Relaxed surfaces of Mn3Co4Al (I4/mmm)

Miller indices refer to the conventional cell with roughly a = 4.0 Å, c = 11.5 Å. A slab's termination, or an adsorbate's site, needn't be the most stable one. Unless it was free, the lattice is the bulk crystal's, which may come from another functional.

A (001) slab (2 Al, 8 Co and 6 Mn atoms, net moment 28.9 μB), relaxed in r2SCAN with the first 8 atoms held:
16
Lattice="4.0005 0 0 0 4.0005 0 0 0 24.2093" pbc="T T F"
Mn 0 0 9.994
Mn 2 2 9.978
Co 2 0 11.377
Co 0 2 11.377
Al 0 0 12.833
Mn 2 2 12.833
Co 2 0 14.289
Co 0 2 14.289
Mn 0 0 7.119
Al 2 2 7.208
Co 2 0 8.536
Co 0 2 8.536
Mn 0 0 15.701
Mn 2 2 15.702
Co 2 0 17.276
Co 0 2 17.276

A (114) slab (6 Al, 24 Co and 18 Mn atoms, net moment 85.4 μB), relaxed in r2SCAN:
48
Lattice="5.6575 0 0 2.8288 8.0259 0 0 0 24.3587" pbc="T T F"
Co 1.453 0.067 7.084
Co 4.205 0.067 7.084
Co 1.444 4.042 7.105
Co 4.214 4.042 7.105
Mn 5.658 2.046 7.227
Al 2.829 2.053 7.246
Mn 5.658 6.049 7.182
Mn 2.829 6.104 7.19
Mn 2.829 4.067 9.139
Mn 5.658 4.079 9.137
Mn 2.829 0.047 9.155
Al 5.658 0.053 9.156
Co 1.415 2.074 9.209
Co 4.243 2.074 9.209
Co 4.238 6.062 9.15
Co 7.077 6.062 9.15
Co 1.416 0.087 11.19
Co 4.242 0.087 11.19
Mn 2.829 2.08 11.194
Mn 5.658 2.07 11.188
Co 4.243 4.053 11.153
Co 7.072 4.053 11.153
Mn 2.829 6.078 11.181
Al 5.658 6.081 11.178
Mn 2.829 0.063 13.165
Mn 5.658 0.073 13.171
Co 1.416 2.057 13.168
Co 4.242 2.057 13.168
Al 2.829 4.089 13.18
Mn 5.658 4.091 13.177
Co 4.243 6.117 13.205
Co 7.072 6.117 13.205
Co 1.415 0.069 15.15
Co 4.243 0.069 15.15
Mn 2.829 2.096 15.204
Al 5.658 2.09 15.203
Co 4.248 4.107 15.208
Co 7.067 4.107 15.208
Mn 2.829 6.091 15.222
Mn 5.658 6.103 15.22
Al 2.829 0.09 17.113
Mn 5.658 0.097 17.131
Mn 2.829 4.121 17.177
Mn 5.658 4.065 17.169
Co 1.453 2.076 17.274
Co 4.205 2.076 17.274
Co 4.272 6.127 17.254
Co 7.043 6.127 17.254

A (100) slab (6 Al, 24 Co and 18 Mn atoms, net moment 85.6 μB), relaxed in r2SCAN:
48
Lattice="4.0005 0 0 0 11.3855 0 0 0 24.2812" pbc="T T F"
Co 2 1.444 7.036
Co 2 9.942 7.036
Co 2 4.321 7.091
Co 2 7.064 7.091
Mn 0 0 7.216
Mn 0 2.899 7.156
Al 0 5.693 7.217
Mn 0 8.486 7.156
Al 2 0 9.133
Co 0 1.449 9.138
Mn 2 2.84 9.096
Mn 2 5.693 9.148
Mn 2 8.546 9.096
Co 0 9.936 9.138
Co 0 4.25 9.154
Co 0 7.136 9.154
Mn 0 0 11.143
Co 2 1.453 11.131
Mn 0 2.852 11.147
Co 2 4.24 11.141
Co 2 7.146 11.141
Mn 0 8.533 11.147
Co 2 9.933 11.131
Al 0 5.693 11.158
Al 2 0 13.123
Co 0 1.453 13.14
Mn 2 2.841 13.135
Mn 2 5.693 13.138
Mn 2 8.545 13.135
Co 0 9.932 13.14
Co 0 4.24 13.15
Co 0 7.146 13.15
Mn 0 0 15.133
Co 2 1.443 15.127
Co 2 4.243 15.143
Al 0 5.693 15.148
Co 2 7.142 15.143
Co 2 9.942 15.127
Mn 0 2.853 15.185
Mn 0 8.532 15.185
Al 2 0 17.064
Mn 2 2.794 17.126
Mn 2 5.693 17.065
Mn 2 8.592 17.126
Co 0 1.371 17.191
Co 0 4.249 17.245
Co 0 7.136 17.245
Co 0 10.014 17.191

A (110) slab (4 Al, 16 Co and 12 Mn atoms, net moment 58.3 μB), relaxed in r2SCAN with the first 16 atoms held:
32
Lattice="5.6575 0 0 -2.8288 5.6927 0 0 0 24.1807" pbc="T T F"
Co 1.414 1.456 9.969
Co 4.243 1.456 9.969
Co -1.414 4.237 9.969
Co 1.414 4.237 9.969
Al 0 0 11.383
Mn 2.829 0 11.383
Mn 0 2.838 11.383
Mn 2.829 2.854 11.383
Co 1.414 1.456 12.798
Co 4.243 1.456 12.798
Co -1.414 4.237 12.798
Co 1.414 4.237 12.798
Mn 0 0 14.212
Al 2.829 0 14.212
Mn 2.829 2.838 14.212
Mn 0 2.854 14.212
Co 1.271 1.566 7.025
Co 4.386 1.566 7.025
Co -1.557 4.127 7.025
Co 1.557 4.127 7.025
Mn 0 0 8.549
Al 2.829 0 8.549
Mn 2.829 2.8 8.554
Mn 0 2.893 8.554
Co 1.417 1.45 15.659
Co 4.24 1.45 15.659
Co -1.411 4.243 15.659
Co 1.411 4.243 15.659
Al 0 0 16.945
Mn 2.829 0 17.042
Mn 0 2.81 17.099
Mn 2.829 2.883 17.099

A (112) slab (10 Al, 40 Co and 30 Mn atoms, net moment 144.1 μB), relaxed in r2SCAN:
80
Lattice="5.6575 0 0 0 12.7136 0 0 0 26.9534" pbc="T T F"
Mn 0 7.767 7.128
Mn 2.829 7.806 7.139
Co 1.43 5.778 7.672
Co 4.227 5.778 7.672
Co 1.36 12.412 7.812
Co 4.298 12.412 7.812
Mn 0 3.855 8.404
Al 2.829 3.869 8.422
Mn 0 10.289 8.395
Al 2.829 10.287 8.404
Co 1.479 1.842 8.915
Co 4.179 1.842 8.915
Co 1.424 8.349 8.998
Co 4.233 8.349 8.998
Mn 0 6.421 9.603
Mn 2.829 6.408 9.61
Mn 0 0.06 9.737
Mn 2.829 12.709 9.717
Co 1.416 4.52 10.286
Co 4.241 4.52 10.286
Co 1.412 10.868 10.335
Co 4.246 10.868 10.335
Al 0 2.582 10.925
Mn 2.829 2.58 10.932
Al 0 8.935 10.948
Mn 2.829 8.946 10.955
Co 1.413 7.015 11.545
Co 4.245 7.015 11.545
Co 1.417 0.659 11.589
Co 4.241 0.659 11.589
Mn 0 5.136 12.183
Mn 2.829 5.148 12.191
Mn 0 11.481 12.231
Mn 2.829 11.49 12.235
Co 1.413 3.253 12.834
Co 4.245 3.253 12.834
Co 1.414 9.606 12.87
Co 4.244 9.606 12.87
Mn 0 1.322 13.477
Al 2.829 1.322 13.477
Mn 0 7.678 13.477
Al 2.829 7.678 13.477
Co 1.414 5.751 14.084
Co 4.244 5.751 14.084
Co 1.413 12.103 14.12
Co 4.245 12.103 14.12
Mn 0 3.876 14.722
Mn 2.829 3.867 14.718
Mn 0 10.221 14.77
Mn 2.829 10.209 14.762
Co 1.417 1.984 15.364
Co 4.241 1.984 15.364
Co 1.413 8.342 15.408
Co 4.245 8.342 15.408
Al 0 0.061 16.028
Mn 2.829 0.063 16.022
Al 0 6.422 16.005
Mn 2.829 6.411 15.999
Co 1.412 4.489 16.619
Co 4.246 4.489 16.619
Co 1.416 10.837 16.667
Co 4.241 10.837 16.667
Mn 0 2.584 17.217
Mn 2.829 2.648 17.236
Mn 2.829 8.949 17.343
Mn 0 8.935 17.351
Co 1.479 0.801 18.039
Co 4.179 0.801 18.039
Co 1.424 7.008 17.955
Co 4.233 7.008 17.955
Al 2.829 5.07 18.55
Mn 0 11.502 18.549
Al 2.829 11.487 18.531
Mn 0 5.068 18.559
Co 1.36 2.944 19.142
Co 4.298 2.944 19.142
Co 1.43 9.579 19.281
Co 4.227 9.579 19.281
Mn 0 7.59 19.826
Mn 2.829 7.551 19.814

A (116) slab (7 Al, 28 Co and 21 Mn atoms, net moment 103.2 μB), relaxed in r2SCAN with the first 20 atoms held:
56
Lattice="5.6575 0 0 0 10.2188 0 0 0 24.8896" pbc="T T F"
Mn 0 9.451 10.652
Mn 2.829 9.46 10.665
Co 1.414 1.186 11.025
Co 4.243 1.186 11.025
Al 0 3.171 11.446
Mn 2.829 3.171 11.446
Co 1.414 5.157 11.868
Co 4.243 5.157 11.868
Mn 0 7.111 12.241
Mn 2.829 7.102 12.228
Co 1.414 9.055 12.601
Co 4.243 9.055 12.601
Mn 0 0.822 13.022
Al 2.829 0.822 13.022
Co 1.414 2.808 13.443
Co 4.243 2.808 13.443
Mn 0 4.753 13.803
Mn 2.829 4.761 13.817
Co 1.414 6.706 14.177
Co 4.243 6.706 14.177
Co 1.423 1.611 7.164
Co 4.235 1.611 7.164
Mn 0 3.804 7.464
Mn 2.829 3.821 7.475
Co 1.403 5.877 7.793
Co 4.255 5.877 7.793
Al 0 7.849 8.335
Mn 2.829 7.845 8.316
Co 1.391 9.901 8.568
Co 4.266 9.901 8.568
Mn 0 1.607 9.129
Mn 2.829 1.586 9.128
Co 1.422 3.535 9.439
Co 4.236 3.535 9.439
Mn 0 5.504 9.827
Al 2.829 5.511 9.84
Co 1.412 7.487 10.272
Co 4.246 7.487 10.272
Al 0 8.686 14.615
Mn 2.829 8.689 14.626
Co 1.41 0.45 15.023
Co 4.247 0.45 15.023
Mn 0 2.41 15.416
Mn 2.829 2.4 15.429
Co 1.42 4.39 15.781
Co 4.237 4.39 15.781
Mn 0 6.344 16.126
Al 2.829 6.336 16.115
Co 1.433 8.274 16.659
Co 4.225 8.274 16.659
Mn 0 0.052 16.939
Mn 2.829 0.095 16.964
Co 1.374 2.082 17.44
Co 4.283 2.082 17.44
Al 0 4.073 17.674
Mn 2.829 4.064 17.741

A (101) slab (3 Al, 12 Co and 9 Mn atoms, net moment 44.8 μB), relaxed in r2SCAN with the first 10 atoms held:
24
Lattice="4.0005 0 0 -2.0002 6.0339 0 0 0 25.1446" pbc="T T F"
Mn 0 1.367 10.456
Co 2 2.671 10.914
Al 0 4.045 11.397
Co 2 5.419 11.88
Mn 2 0.689 12.338
Co 0 2.008 12.801
Mn 2 3.382 13.284
Co 0 4.755 13.767
Mn 0 0.041 14.23
Co 2 1.345 14.689
Co 2 4.036 7.311
Al 0 5.488 7.618
Co 0 0.663 8.062
Mn 2 1.948 8.599
Co 0 3.355 8.809
Mn 2 4.718 9.561
Co 2 0.019 10.002
Al 0 2.73 15.139
Co 2 4.083 15.689
Mn 0 5.37 16.119
Co 0 0.754 16.619
Mn 2 2.047 17.001
Co 0 3.27 17.621
Mn 2 4.802 18.026

A (103) slab (4 Al, 16 Co and 12 Mn atoms, net moment 58.6 μB), relaxed in r2SCAN with the first 12 atoms held:
32
Lattice="4.0005 0 0 -2.0002 8.2714 0 0 0 24.9309" pbc="T T F"
Co 2 2.916 10.534
Mn 2 0.502 10.896
Co 0 6.371 11.27
Al 0 3.918 11.59
Co 0 1.465 11.91
Mn 2 7.334 12.284
Co 2 4.92 12.647
Mn 2 2.467 12.967
Co 2 0.013 13.287
Mn 0 5.871 13.649
Co 0 3.469 14.023
Al 0 1.016 14.343
Co 0 2.404 7.161
Mn 2 8.254 7.469
Co 2 5.697 7.875
Mn 2 3.315 8.167
Co 2 0.982 8.437
Al 0 6.873 8.862
Co 0 4.452 8.984
Mn 0 1.974 9.501
Co 2 7.796 9.872
Mn 2 5.345 10.249
Co 2 6.844 14.652
Mn 2 4.435 15.064
Co 2 2.009 15.411
Mn 0 7.841 15.675
Co 0 5.371 16.163
Mn 0 2.967 16.405
Co 0 0.55 16.793
Al 2 6.447 16.986
Co 2 4.055 17.436
Mn 2 1.566 17.828

A (211) slab (12 Al, 48 Co and 36 Mn atoms, net moment 180.7 μB), relaxed in r2SCAN:
96
Lattice="6.3568 0 0 -1.196 16.2183 0 0 0 24.8843" pbc="T T F"
Al 5.207 2.492 7.186
Co 4.65 7.688 7.33
Co 0.817 15.669 7.311
Mn 1.281 3.617 7.483
Mn 3.857 11.687 7.485
Co 4.281 0.299 7.772
Co 0.653 8.567 7.844
Mn 0.049 12.896 7.94
Mn 3.842 4.775 7.972
Co 0.712 1.265 8.153
Co 3.208 9.393 8.226
Mn 0.081 6.057 8.371
Mn 2.62 14.056 8.38
Co 3.16 2.35 8.49
Co -0.549 10.503 8.56
Al 2.574 7.137 8.888
Al 5.114 15.248 8.861
Co 1.915 11.675 8.997
Co 5.772 3.735 9.078
Mn 2.549 0.203 9.446
Co 1.928 4.866 9.493
Mn 5.167 8.345 9.468
Co 4.499 12.952 9.479
Mn 5.109 1.408 9.786
Mn 1.317 9.497 9.909
Co 0.705 14.158 9.94
Co 4.508 6.07 9.958
Mn 1.297 2.592 10.195
Mn 3.859 10.698 10.209
Co 3.245 15.312 10.412
Co 0.683 7.213 10.462
Al 3.833 3.775 10.651
Al 0.054 11.883 10.674
Co 0.648 0.309 10.88
Co 3.247 8.417 10.922
Mn 0.033 4.957 11.102
Mn 2.596 13.039 11.063
Co 3.174 1.503 11.338
Co -0.608 9.618 11.394
Mn 5.158 14.227 11.519
Mn 2.59 6.126 11.55
Co 5.754 2.703 11.772
Co 1.984 10.816 11.823
Mn 5.144 7.316 12.017
Mn 1.362 15.421 11.98
Co 1.913 3.857 12.212
Co 4.492 11.965 12.218
Al 5.092 0.402 12.412
Al 1.327 8.508 12.473
Co 4.507 5.053 12.672
Co 0.731 13.164 12.666
Mn 1.276 1.594 12.867
Mn 3.861 9.707 12.905
Co 0.665 6.207 13.112
Co 3.239 14.313 13.061
Mn 3.829 2.784 13.334
Mn 0.066 10.901 13.365
Co 3.245 7.407 13.547
Co -0.525 15.511 13.49
Mn 0.03 3.953 13.782
Mn 2.628 12.089 13.821
Co 3.172 0.494 13.963
Co -0.585 8.601 14.004
Al 2.586 5.135 14.233
Al 5.169 13.246 14.21
Co 5.737 1.697 14.422
Co 1.979 9.817 14.472
Mn 5.122 6.318 14.689
Mn 1.365 14.43 14.675
Co 1.911 2.84 14.926
Co 4.518 10.971 14.944
Mn 3.907 15.632 14.975
Mn 1.31 7.503 15.098
Mn 1.253 0.565 15.416
Co 4.491 4.044 15.392
Mn 3.87 8.707 15.438
Co 0.725 12.176 15.405
Co 0.648 5.175 15.806
Co 3.309 13.454 15.887
Al 3.846 1.773 15.996
Al 0.109 9.88 16.024
Co -0.584 14.625 16.324
Co 3.259 6.56 16.394
Mn -0.018 2.854 16.513
Mn 2.603 11.073 16.504
Co 5.708 7.646 16.731
Co 2.016 15.736 16.659
Mn 2.577 4.135 16.912
Mn 5.174 12.233 16.945
Co 5.766 0.343 17.04
Co 2.138 8.611 17.112
Mn 5.139 5.294 17.402
Mn 1.366 13.442 17.399
Co 1.77 1.222 17.555
Co 4.406 9.459 17.573
Al 1.212 6.419 17.698

A (213) slab (7 Al, 28 Co and 21 Mn atoms, net moment 103.3 μB), relaxed in r2SCAN with the first 22 atoms held:
56
Lattice="6.3568 0 0 1.2588 8.8564 0 0 0 25.3949" pbc="T T F"
Mn 5.098 1.986 10.565
Co 3.165 0.454 10.753
Mn 2.542 7.77 10.966
Co 7.031 6.229 11.186
Al 5.098 4.697 11.374
Co 3.165 3.164 11.562
Mn 1.297 1.623 11.782
Co 5.773 0.083 11.995
Mn 5.098 7.407 12.183
Co 3.165 5.875 12.371
Mn 1.283 4.335 12.584
Co 5.773 2.794 12.804
Al 3.839 1.261 12.992
Co 3.165 8.585 13.18
Mn 1.297 7.044 13.4
Co 5.773 5.504 13.613
Mn 3.839 3.972 13.801
Co 1.906 2.44 13.99
Mn 6.381 0.9 14.202
Co 5.773 8.215 14.422
Al 3.839 6.683 14.61
Co 1.906 5.15 14.799
Co 2.351 1.818 7.176
Mn 0.164 0.141 7.32
Co 5.876 7.474 7.506
Mn 3.875 5.945 7.609
Co 2.102 4.214 7.942
Al 6.448 2.761 8.127
Co 4.437 1.299 8.24
Mn 3.868 8.524 8.533
Co 1.906 6.951 8.637
Co 4.347 3.804 8.912
Mn 6.381 5.416 8.929
Mn 2.519 2.345 9.446
Co 0.682 0.829 9.55
Al 6.382 8.152 9.769
Co 4.46 6.605 9.913
Mn 2.573 5.085 10.13
Co 0.654 3.531 10.367
Mn 6.398 3.601 15.057
Co 4.502 2.061 15.251
Mn 2.577 0.518 15.359
Co 1.891 7.863 15.598
Mn 6.34 6.309 15.881
Co 4.466 4.76 16.065
Al 2.585 3.279 16.176
Co 0.768 1.699 16.56
Mn 5.125 0.165 16.666
Co 4.462 7.576 16.944
Mn 2.527 5.981 16.996
Co 0.65 4.376 17.322
Mn 5.068 2.82 17.465
Co 2.981 1.259 17.622
Al 2.431 8.522 17.839
Co 6.906 7.055 18.109
Mn 4.967 5.569 18.262

A (105) slab (12 Al, 48 Co and 36 Mn atoms, net moment 178.4 μB), relaxed in r2SCAN:
96
Lattice="8.001 0 0 -2.0002 11.5079 0 0 0 26.1538" pbc="T T F"
Mn 6 11.34 7.173
Co 0.002 2.274 7.316
Co 3.999 1.846 7.432
Mn 3.99 4.584 7.477
Mn 0.002 4.815 7.603
Co 4.018 7.104 7.814
Co -0.009 7.249 7.825
Al -0.034 9.698 8.184
Al 4.044 9.654 8.178
Co 2.113 0.629 8.305
Co 5.882 0.605 8.303
Mn 1.999 3.09 8.599
Mn 5.998 3.079 8.594
Co 2.087 5.624 8.707
Co 5.91 5.609 8.698
Mn 5.997 8.011 9.137
Mn 2.008 8.064 9.095
Co 2.007 10.649 9.135
Co 6 10.445 9.38
Mn -0.002 1.384 9.561
Mn 3.999 1.455 9.747
Co -0.002 3.823 9.797
Co 4 3.832 9.799
Al 0.002 6.261 10.06
Al 4 6.257 10.177
Co 0.001 8.732 10.361
Co 4 8.732 10.369
Mn 0.004 11.174 10.604
Mn 3.998 11.171 10.605
Co 1.979 2.1 10.834
Co 6.02 2.097 10.834
Mn 1.996 4.561 11.06
Mn 6.003 4.554 11.062
Co 1.993 7.019 11.333
Co 6.009 7.005 11.358
Mn 6.003 9.44 11.622
Mn 1.999 9.461 11.576
Co 0 0.359 11.811
Co 4.001 0.366 11.845
Al -0.001 2.823 12.085
Al 4 2.833 12.086
Co -0.002 5.285 12.337
Co 4.001 5.27 12.371
Mn 0.001 7.7 12.576
Mn 4.001 7.694 12.589
Co 0.001 10.124 12.815
Co 4 10.12 12.817
Mn 1.987 1.079 13.077
Mn 6.014 1.077 13.077
Co 2 3.543 13.337
Co 6 3.54 13.339
Mn 2 5.97 13.565
Mn 6 5.964 13.578
Co 1.999 8.394 13.783
Co 6.003 8.378 13.817
Al 2.001 10.83 14.068
Al 6.001 10.84 14.069
Co 0 1.796 14.343
Co 4 1.79 14.308
Mn -0.002 4.223 14.532
Mn 4.001 4.203 14.578
Co 4.007 6.644 14.82
Co -0.008 6.658 14.796
Mn -0.002 9.109 15.092
Mn 4.005 9.103 15.093
Co 1.981 0.059 15.319
Co 6.022 0.055 15.32
Mn 2.003 2.492 15.549
Mn 5.997 2.49 15.55
Co 2 4.931 15.785
Co 5.999 4.931 15.793
Al 2.001 7.406 15.976
Al 5.998 7.403 16.093
Mn 4.002 0.7 16.407
Co 2.001 9.831 16.355
Co 6.003 9.841 16.357
Mn 0.002 0.771 16.592
Co 0.001 3.219 16.773
Co 3.993 3.015 17.019
Mn 0.004 5.652 17.017
Mn 3.993 5.6 17.058
Co 3.914 8.039 17.447
Co 0.09 8.054 17.455
Mn 0.003 10.585 17.56
Mn 4.002 10.573 17.554
Co 5.888 1.527 17.849
Co 2.119 1.551 17.851
Al 1.957 4.01 17.976
Al 6.034 3.965 17.97
Co 6.009 6.414 18.329
Co 1.983 6.559 18.34
Mn 5.999 8.848 18.551
Co 4.002 0.309 18.722
Mn 2.01 9.08 18.677
Co 5.999 11.389 18.838
Mn 0.001 2.323 18.981

A (314) slab (9 Al, 36 Co and 27 Mn atoms, net moment 129.5 μB), relaxed in r2SCAN:
72
Lattice="6.3568 0 0 2.5176 12.3976 0 0 0 23.5551" pbc="T T F"
Mn 2.653 4.735 7.138
Mn 3.882 10.904 7.125
Co 3.312 0.064 7.175
Mn 5.2 1.591 7.175
Co 0.766 3.171 7.184
Co 4.578 6.319 7.241
Co 1.966 9.375 7.16
Al 6.466 7.829 7.252
Co 3.167 2.566 8.212
Co 6.961 5.66 8.22
Co 4.425 8.727 8.196
Co 8.252 11.854 8.22
Mn 1.326 1.028 8.313
Al 5.089 4.119 8.326
Mn 2.533 7.247 8.308
Mn 6.364 10.326 8.365
Mn 1.304 3.622 9.439
Co 3.185 5.178 9.45
Mn 2.578 9.82 9.436
Al 3.86 0.523 9.485
Co 5.779 2.065 9.467
Mn 5.103 6.722 9.499
Co 7.031 8.263 9.515
Co 4.45 11.371 9.452
Co 1.919 1.546 10.61
Mn 3.835 3.091 10.609
Co 5.771 4.635 10.632
Mn 1.292 6.184 10.605
Co 3.164 7.755 10.62
Al 5.083 9.289 10.617
Co 7.027 10.836 10.646
Mn 2.542 12.382 10.591
Co 4.511 1.019 11.789
Mn 6.391 2.569 11.763
Co 1.908 4.125 11.753
Al 3.839 5.675 11.778
Co 5.771 7.224 11.802
Mn 7.645 8.781 11.792
Co 3.167 10.331 11.766
Mn 5.098 11.874 11.778
Co 0.651 0.514 12.909
Al 2.595 2.06 12.938
Co 4.515 3.594 12.935
Co 1.907 6.715 12.923
Mn 3.843 8.259 12.946
Co 5.76 9.804 12.945
Mn 6.386 5.166 12.95
Mn 7.655 11.365 12.964
Co 0.647 3.087 14.04
Mn 5.101 1.53 14.119
Mn 2.576 4.627 14.056
Co 4.494 6.171 14.105
Mn 6.374 7.728 14.116
Co 1.899 9.284 14.088
Al 3.819 10.827 14.07
Co 5.746 12.376 14.103
Mn 1.315 1.023 15.19
Mn 5.146 4.103 15.247
Al 2.589 7.23 15.229
Mn 6.352 10.322 15.242
Co 7.074 5.69 15.335
Co 4.511 8.784 15.343
Co 8.301 11.894 15.335
Co 3.253 2.622 15.359
Al 1.213 3.521 16.303
Co 3.1 5.031 16.314
Mn 3.796 0.446 16.43
Co 5.713 1.974 16.395
Mn 5.025 6.614 16.417
Co 6.913 8.179 16.371
Mn 2.478 9.758 16.38
Co 4.366 11.286 16.38

A (104) slab (9 Al, 36 Co and 27 Mn atoms, net moment 132.3 μB), relaxed in r2SCAN:
72
Lattice="4.0005 0 0 0 19.639 0 0 0 23.6107" pbc="T T F"
Mn 2 12.939 7.054
Co 2 0.755 7.183
Mn 2 3.244 7.155
Co 2 5.662 7.155
Co 2 10.492 7.2
Mn 2 17.962 7.19
Al 2 8.074 7.264
Co 2 15.357 7.265
Co 0 14.065 8.139
Co 0 4.161 8.228
Co 0 9.118 8.181
Mn 0 1.688 8.342
Mn 0 6.581 8.339
Mn 0 11.53 8.325
Co 0 18.918 8.255
Al 0 16.48 8.363
Co 2 12.318 9.449
Mn 2 0.066 9.469
Co 2 2.502 9.463
Al 2 4.945 9.489
Co 2 7.415 9.515
Mn 2 9.866 9.463
Co 2 17.237 9.503
Mn 2 14.758 9.552
Co 0 0.866 10.632
Mn 0 3.342 10.631
Mn 0 8.267 10.619
Co 0 10.697 10.614
Al 0 13.167 10.638
Mn 0 18.08 10.634
Co 0 5.806 10.656
Co 0 15.633 10.681
Al 2 1.711 11.805
Co 2 4.181 11.831
Mn 2 6.608 11.791
Co 2 9.066 11.759
Mn 2 11.531 11.805
Mn 2 16.453 11.819
Co 2 18.88 11.78
Co 2 13.996 11.852
Co 0 7.428 12.929
Mn 0 0.08 12.98
Co 0 2.557 12.979
Mn 0 4.981 12.976
Al 0 9.894 12.972
Co 0 12.364 12.996
Mn 0 14.794 12.991
Co 0 17.255 12.955
Co 2 0.92 14.147
Mn 2 3.357 14.142
Co 2 5.824 14.108
Mn 2 8.303 14.059
Mn 2 13.195 14.148
Co 2 15.646 14.096
Al 2 18.116 14.122
Co 2 10.743 14.162
Al 0 6.581 15.248
Mn 0 1.734 15.269
Mn 0 11.531 15.285
Mn 0 16.48 15.271
Co 0 4.143 15.356
Co 0 13.944 15.43
Co 0 18.901 15.383
Co 0 8.996 15.472
Co 2 7.704 16.345
Al 2 14.987 16.347
Co 2 2.667 16.428
Mn 2 5.099 16.421
Co 2 12.569 16.411
Mn 2 0.178 16.456
Co 2 17.399 16.456
Mn 2 10.122 16.557

A (102) slab (7 Al, 28 Co and 21 Mn atoms, net moment 103 μB), relaxed in r2SCAN:
56
Lattice="4.0005 0 0 0 13.9156 0 0 0 25.6979" pbc="T T F"
Co 2 1.083 7.216
Co 2 8.101 7.167
Mn 0 2.457 7.901
Mn 2 5.773 7.931
Mn 0 9.248 7.938
Al 2 12.675 8.042
Co 0 0.095 8.552
Co 0 6.972 8.687
Co 2 10.399 8.664
Co 2 3.473 8.806
Mn 2 1.183 9.569
Al 0 4.675 9.637
Mn 2 8.125 9.551
Mn 0 11.622 9.585
Co 0 2.345 10.37
Co 2 5.821 10.394
Co 0 9.283 10.378
Co 2 12.798 10.407
Mn 0 0.05 11.177
Mn 2 3.504 11.25
Mn 0 6.984 11.196
Al 2 10.453 11.203
Co 2 1.166 12.003
Co 2 8.126 12.009
Co 0 11.653 12.032
Co 0 4.699 12.068
Al 0 2.358 12.849
Mn 0 9.315 12.849
Mn 2 12.783 12.845
Mn 2 5.848 12.853
Co 0 0.016 13.629
Co 2 3.549 13.695
Co 0 6.978 13.666
Co 2 10.504 13.689
Mn 2 1.212 14.448
Mn 0 4.665 14.521
Al 2 8.177 14.494
Mn 0 11.647 14.502
Co 0 2.37 15.328
Co 2 5.833 15.291
Co 0 9.347 15.32
Co 2 12.81 15.304
Al 0 0.04 16.06
Mn 2 3.532 16.129
Mn 0 7.009 16.112
Mn 2 10.506 16.147
Co 2 1.242 16.892
Co 2 8.232 17.034
Co 0 11.658 17.011
Co 0 4.62 17.146
Al 2 5.956 17.656
Mn 0 2.258 17.797
Mn 0 9.383 17.76
Mn 2 12.858 17.767
Co 2 3.632 18.482
Co 2 10.53 18.53

A (110) slab (8 Al, 32 Co and 24 Mn atoms, net moment 114.9 μB), relaxed in r2SCAN:
64
Lattice="5.6575 0 0 0 11.3855 0 0 0 25.5951" pbc="T T F"
Co 1.371 1.644 7.086
Co 4.287 1.644 7.086
Co 1.458 4.049 7.086
Co 4.2 4.049 7.086
Mn 0 0.022 8.531
Al 2.829 0.011 8.535
Al 0 5.682 8.535
Mn 2.829 5.67 8.531
Mn 0 8.518 8.491
Mn 2.829 8.561 8.491
Mn 2.829 2.82 8.606
Mn 0 2.873 8.606
Co 1.407 7.131 9.927
Co 4.25 7.131 9.927
Co 1.422 9.947 9.927
Co 4.236 9.947 9.927
Co 1.415 1.435 9.983
Co 4.243 1.435 9.983
Co 1.414 4.257 9.983
Co 4.243 4.257 9.983
Mn 0 2.84 11.396
Mn 2.829 2.853 11.396
Mn 0 5.695 11.386
Al 2.829 5.707 11.387
Mn 0 8.55 11.353
Mn 2.829 8.528 11.353
Al 0 11.372 11.387
Mn 2.829 11.383 11.386
Co 1.412 1.454 12.808
Co 4.246 1.454 12.808
Co 1.417 4.239 12.808
Co 4.24 4.239 12.808
Co 1.412 7.146 12.787
Co 4.246 7.146 12.787
Co 1.417 9.932 12.787
Co 4.24 9.932 12.787
Mn 0 0.002 14.209
Al 2.829 0.014 14.208
Mn 2.829 2.836 14.242
Mn 0 2.857 14.242
Al 0 5.679 14.208
Mn 2.829 5.69 14.209
Mn 0 8.533 14.199
Mn 2.829 8.545 14.199
Co 1.415 7.128 15.612
Co 4.243 7.128 15.612
Co 1.414 9.95 15.612
Co 4.243 9.95 15.612
Co 1.407 1.438 15.668
Co 4.25 1.438 15.668
Co 1.422 4.255 15.668
Co 4.236 4.255 15.668
Mn 2.829 8.513 16.989
Mn 0 8.565 16.989
Mn 0 2.825 17.104
Mn 2.829 2.868 17.104
Mn 0 5.715 17.065
Al 2.829 5.703 17.06
Al 0 11.375 17.06
Mn 2.829 11.363 17.065
Co 1.371 7.337 18.509
Co 4.287 7.337 18.509
Co 1.458 9.741 18.509
Co 4.2 9.741 18.509
